Relaxed surfaces of Ag2Rh2O7 (Fd-3m)

Miller indices refer to the conventional cell with roughly a = 10.0 Å. A slab's termination, or an adsorbate's site, needn't be the most stable one. Unless it was free, the lattice is the bulk crystal's, which may come from another functional.

A (111) slab (8 Ag, 28 O and 8 Rh atoms, net moment 6.2 μB), relaxed in RPBE with the first 22 atoms held:
44
Lattice="7.2213 0 0 -3.6106 6.2538 0 0 0 24.7183" pbc="T T F"
O 0.372 2.3 5.937
O 3.238 2.3 5.937
O 1.805 4.781 5.937
O -1.805 3.54 6.324
O -3.253 6.047 6.324
O -0.358 6.047 6.324
Ag 5.416 1.042 6.359
Rh 1.805 1.095 6.377
Rh 0.046 4.143 6.377
Rh 3.565 4.143 6.377
O 1.805 1.391 8.265
O 0.302 3.995 8.265
O 3.309 3.995 8.265
O 5.416 1.042 8.656
Ag 0 0 9.335
Ag 3.611 0 9.335
Ag -1.805 3.127 9.335
Rh 1.805 3.127 9.335
O -1.805 5.212 10.072
O 0.368 2.297 10.372
O 3.243 2.297 10.372
O 1.805 4.787 10.372
O 3.977 0.211 11.868
O 6.855 0.211 11.868
O 5.416 2.704 11.868
Rh 0.001 2.085 12.289
Rh 3.61 2.085 12.289
Ag -1.805 5.212 12.309
Rh 1.805 5.211 12.289
O 1.805 1.46 12.681
O 0.362 3.96 12.681
O 3.249 3.96 12.681
O -0.343 1.887 14.182
O 3.954 1.887 14.182
O 1.805 5.608 14.182
O -1.805 5.212 14.559
Ag 1.805 1.061 15.227
Ag 0.016 4.16 15.227
Ag 3.594 4.16 15.227
Rh 5.416 1.042 15.373
O 1.805 3.127 15.755
O 3.985 0.216 16.198
O 6.847 0.216 16.198
O 5.416 2.695 16.198

A (111) slab with OH added as an adsorbate (8 Ag, 1 H, 29 O and 8 Rh atoms, net moment 7.8 μB), relaxed in RPBE with the first 22 atoms held:
46
Lattice="7.2213 0 0 -3.6106 6.2538 0 0 0 24.7183" pbc="T T F"
O 0.372 2.3 5.937
O 3.238 2.3 5.937
O 1.805 4.781 5.937
O -1.805 3.54 6.324
O -3.253 6.047 6.324
O -0.358 6.047 6.324
Ag 5.416 1.042 6.359
Rh 1.805 1.095 6.377
Rh 0.046 4.143 6.377
Rh 3.565 4.143 6.377
O 1.805 1.391 8.265
O 0.302 3.995 8.265
O 3.309 3.995 8.265
O 5.416 1.042 8.656
Ag 0 0 9.335
Ag 3.611 0 9.335
Ag -1.805 3.127 9.335
Rh 1.805 3.127 9.335
O -1.805 5.212 10.072
O 0.368 2.297 10.372
O 3.243 2.297 10.372
O 1.805 4.787 10.372
O 3.996 0.18 11.869
O 6.852 0.204 11.865
O 5.442 2.69 11.889
Rh 3.637 2.055 12.247
Rh 0.029 2.063 12.299
Ag -1.802 5.198 12.299
Rh 1.83 5.184 12.314
O 1.819 1.435 12.685
O 0.404 3.931 12.746
O 3.263 3.944 12.698
O 3.937 1.823 14.14
O -0.29 1.799 14.27
O 1.881 5.661 14.304
O -1.828 5.224 14.549
Ag 1.819 1.062 15.162
Rh 5.354 1.156 15.227
Ag 3.608 4.134 15.189
Ag 0.04 4.154 15.23
O 1.838 3.092 15.762
O 5.292 2.764 16.162
O 3.791 0.313 16.3
O 6.759 0.342 16.77
H 3.848 0.581 17.236
O 6.489 0.431 17.999

A (111) slab with OH added as an adsorbate (8 Ag, 1 H, 29 O and 8 Rh atoms, net moment 3.3 μB), relaxed in RPBE with the first 22 atoms held:
46
Lattice="7.2213 0 0 -3.6106 6.2538 0 0 0 24.7183" pbc="T T F"
O 3.985 0.216 6.023
O 6.847 0.216 6.023
O 5.416 2.695 6.023
O 1.805 3.127 6.467
Rh 5.416 1.042 6.849
Ag 1.805 1.061 6.998
Ag 0.016 4.16 6.998
Ag 3.595 4.16 6.998
O -1.805 5.212 7.673
O -0.353 1.881 8.044
O 3.963 1.881 8.044
O 1.805 5.619 8.044
O 1.805 1.467 9.498
O 0.368 3.957 9.498
O 3.243 3.957 9.498
Rh 0 2.085 9.935
Rh 3.611 2.085 9.935
Ag -1.805 5.212 9.935
Rh 1.805 5.212 9.935
O 3.978 0.212 10.372
O 6.854 0.212 10.372
O 5.416 2.703 10.372
O 0.37 2.325 11.861
O 3.236 2.295 11.861
O 1.82 4.788 11.874
O -1.838 5.188 12.141
Ag 5.37 3.097 12.802
Ag -0.005 6.246 12.771
Ag 3.563 6.234 12.805
Rh 1.826 3.134 12.933
O 5.385 1.031 13.468
O 1.776 1.362 13.897
O 0.312 4.019 13.932
O 3.245 3.89 14.054
O -3.303 5.999 15.66
O -0.395 6.026 15.748
Rh 1.754 1.037 15.752
Ag 5.373 1.016 15.784
O -1.825 3.496 15.809
Rh -0.007 4.111 15.785
Rh 3.514 4.104 16.079
O 0.311 2.233 16.176
O 3.157 2.227 16.315
O 1.698 4.754 16.355
O 3.921 4.4 17.979
H 3.065 4.408 18.449

A (111) slab with O2H added as an adsorbate (8 Ag, 1 H, 30 O and 8 Rh atoms, net moment 7 μB), relaxed in RPBE with the first 22 atoms held:
47
Lattice="7.2213 0 0 -3.6106 6.2538 0 0 0 24.7183" pbc="T T F"
O 0.372 2.3 5.937
O 3.238 2.3 5.937
O 1.805 4.781 5.937
O -1.805 3.54 6.324
O -3.253 6.047 6.324
O -0.358 6.047 6.324
Ag 5.416 1.042 6.359
Rh 1.805 1.095 6.377
Rh 0.046 4.143 6.377
Rh 3.565 4.143 6.377
O 1.805 1.391 8.265
O 0.302 3.995 8.265
O 3.309 3.995 8.265
O 5.416 1.042 8.656
Ag 0 0 9.335
Ag 3.611 0 9.335
Ag -1.805 3.127 9.335
Rh 1.805 3.127 9.335
O -1.805 5.212 10.072
O 0.368 2.297 10.372
O 3.243 2.297 10.372
O 1.805 4.787 10.372
O 5.431 2.712 11.849
O 3.994 0.213 11.878
O 6.857 0.22 11.865
Rh 0.01 2.092 12.303
Rh 3.626 2.087 12.268
Ag -1.803 5.218 12.304
Rh 1.823 5.208 12.288
O 1.81 1.469 12.706
O 0.382 3.958 12.718
O 3.254 3.955 12.691
O -0.396 1.86 14.237
O 4.004 1.896 14.158
O 1.887 5.589 14.23
O -1.828 5.217 14.548
Ag 1.805 1.077 15.21
Ag 0.021 4.158 15.222
Ag 3.591 4.165 15.197
Rh 5.342 1.007 15.261
O 1.833 3.14 15.77
O 3.933 0.219 16.173
O 6.799 0.205 16.342
O 5.264 2.792 16.307
H 5.117 2.608 17.253
O 6.695 0.168 18.046
O 5.722 0.736 18.554

A (111) slab with O2H added as an adsorbate (8 Ag, 1 H, 30 O and 8 Rh atoms, net moment 5.4 μB), relaxed in RPBE with the first 22 atoms held:
47
Lattice="7.2213 0 0 -3.6106 6.2538 0 0 0 24.7183" pbc="T T F"
O 3.985 0.216 6.023
O 6.847 0.216 6.023
O 5.416 2.695 6.023
O 1.805 3.127 6.467
Rh 5.416 1.042 6.849
Ag 1.805 1.061 6.998
Ag 0.016 4.16 6.998
Ag 3.595 4.16 6.998
O -1.805 5.212 7.673
O -0.353 1.881 8.044
O 3.963 1.881 8.044
O 1.805 5.619 8.044
O 1.805 1.467 9.498
O 0.368 3.957 9.498
O 3.243 3.957 9.498
Rh 0 2.085 9.935
Rh 3.611 2.085 9.935
Ag -1.805 5.212 9.935
Rh 1.805 5.212 9.935
O 3.978 0.212 10.372
O 6.854 0.212 10.372
O 5.416 2.703 10.372
O 0.376 2.303 11.866
O 3.229 2.294 11.853
O 1.804 4.787 11.863
O -1.817 5.2 12.149
Ag 3.63 0.002 12.764
Ag 5.402 3.12 12.833
Ag 3.583 6.244 12.81
Rh 1.829 3.136 12.925
O 5.403 1.037 13.458
O 1.827 1.376 13.916
O 0.364 4.023 13.952
O 3.249 3.961 13.993
O -1.799 3.544 15.455
O -3.287 6.029 15.613
Rh 1.798 1.047 15.767
Ag 5.367 0.988 15.769
Rh 0.026 4.096 15.819
Rh 3.589 4.103 15.939
O -0.359 5.997 15.939
O 0.328 2.24 16.197
O 3.256 2.217 16.265
O 1.782 4.652 16.489
O 4.086 4.351 17.891
H 2.238 4.576 18.053
O 3.006 4.499 18.73

A (111) slab with O2H added as an adsorbate (8 Ag, 1 H, 30 O and 8 Rh atoms, net moment 2.9 μB), relaxed in RPBE with the first 22 atoms held:
47
Lattice="7.2213 0 0 -3.6106 6.2538 0 0 0 24.7183" pbc="T T F"
O 3.985 0.216 6.023
O 6.847 0.216 6.023
O 5.416 2.695 6.023
O 1.805 3.127 6.467
Rh 5.416 1.042 6.849
Ag 1.805 1.061 6.998
Ag 0.016 4.16 6.998
Ag 3.595 4.16 6.998
O -1.805 5.212 7.673
O -0.353 1.881 8.044
O 3.963 1.881 8.044
O 1.805 5.619 8.044
O 1.805 1.467 9.498
O 0.368 3.957 9.498
O 3.243 3.957 9.498
Rh 0 2.085 9.935
Rh 3.611 2.085 9.935
Ag -1.805 5.212 9.935
Rh 1.805 5.212 9.935
O 3.978 0.212 10.372
O 6.854 0.212 10.372
O 5.416 2.703 10.372
O 0.379 2.318 11.844
O 3.242 2.299 11.871
O 1.826 4.777 11.87
O -1.822 5.21 12.123
Ag 5.405 3.12 12.772
Ag -0.01 6.249 12.783
Ag 3.615 6.235 12.842
Rh 1.799 3.125 12.938
O 5.422 1.035 13.464
O 0.287 3.979 13.943
O 1.761 1.461 13.971
O 3.204 3.846 14.071
O -3.176 5.958 15.2
Ag 4.639 1.469 15.404
O -0.392 6.082 15.634
O -1.829 3.485 15.803
Rh 0.061 4.105 15.818
Rh 1.635 1.017 15.865
Rh 3.522 4.256 15.976
O 1.725 4.804 16.348
O 0.379 2.3 16.417
O 3.133 2.31 16.602
O 3.923 4.984 17.82
O -2.339 6.111 17.84
H 0.787 0.464 18.438

A (111) slab (8 Ag, 28 O and 8 Rh atoms, net moment 7.3 μB), relaxed in RPBE with the first 22 atoms held:
44
Lattice="7.2213 0 0 -3.6106 6.2538 0 0 0 24.7183" pbc="T T F"
O 3.985 0.216 6.023
O 6.847 0.216 6.023
O 5.416 2.695 6.023
O 1.805 3.127 6.467
Rh 5.416 1.042 6.849
Ag 1.805 1.061 6.998
Ag 0.016 4.16 6.998
Ag 3.595 4.16 6.998
O -1.805 5.212 7.673
O -0.353 1.881 8.044
O 3.963 1.881 8.044
O 1.805 5.619 8.044
O 1.805 1.467 9.498
O 0.368 3.957 9.498
O 3.243 3.957 9.498
Rh 0 2.085 9.935
Rh 3.611 2.085 9.935
Ag -1.805 5.212 9.935
Rh 1.805 5.212 9.935
O 3.978 0.212 10.372
O 6.854 0.212 10.372
O 5.416 2.703 10.372
O 0.373 2.3 11.874
O 3.239 2.3 11.874
O 1.805 4.784 11.874
O -1.804 5.214 12.133
Ag 3.631 0.015 12.78
Ag 7.203 0.015 12.78
Ag 5.417 3.106 12.779
Rh 1.806 3.13 12.938
O 5.417 1.045 13.482
O 1.806 1.389 13.974
O 0.297 3.998 13.968
O 3.316 4 13.964
Ag 5.416 1.041 15.809
Rh 3.57 4.146 15.846
Rh 1.807 1.094 15.856
O -1.804 3.542 15.898
Rh 0.044 4.146 15.85
O -3.253 6.049 15.918
O -0.354 6.049 15.928
O 0.368 2.299 16.282
O 3.244 2.3 16.279
O 1.807 4.782 16.274
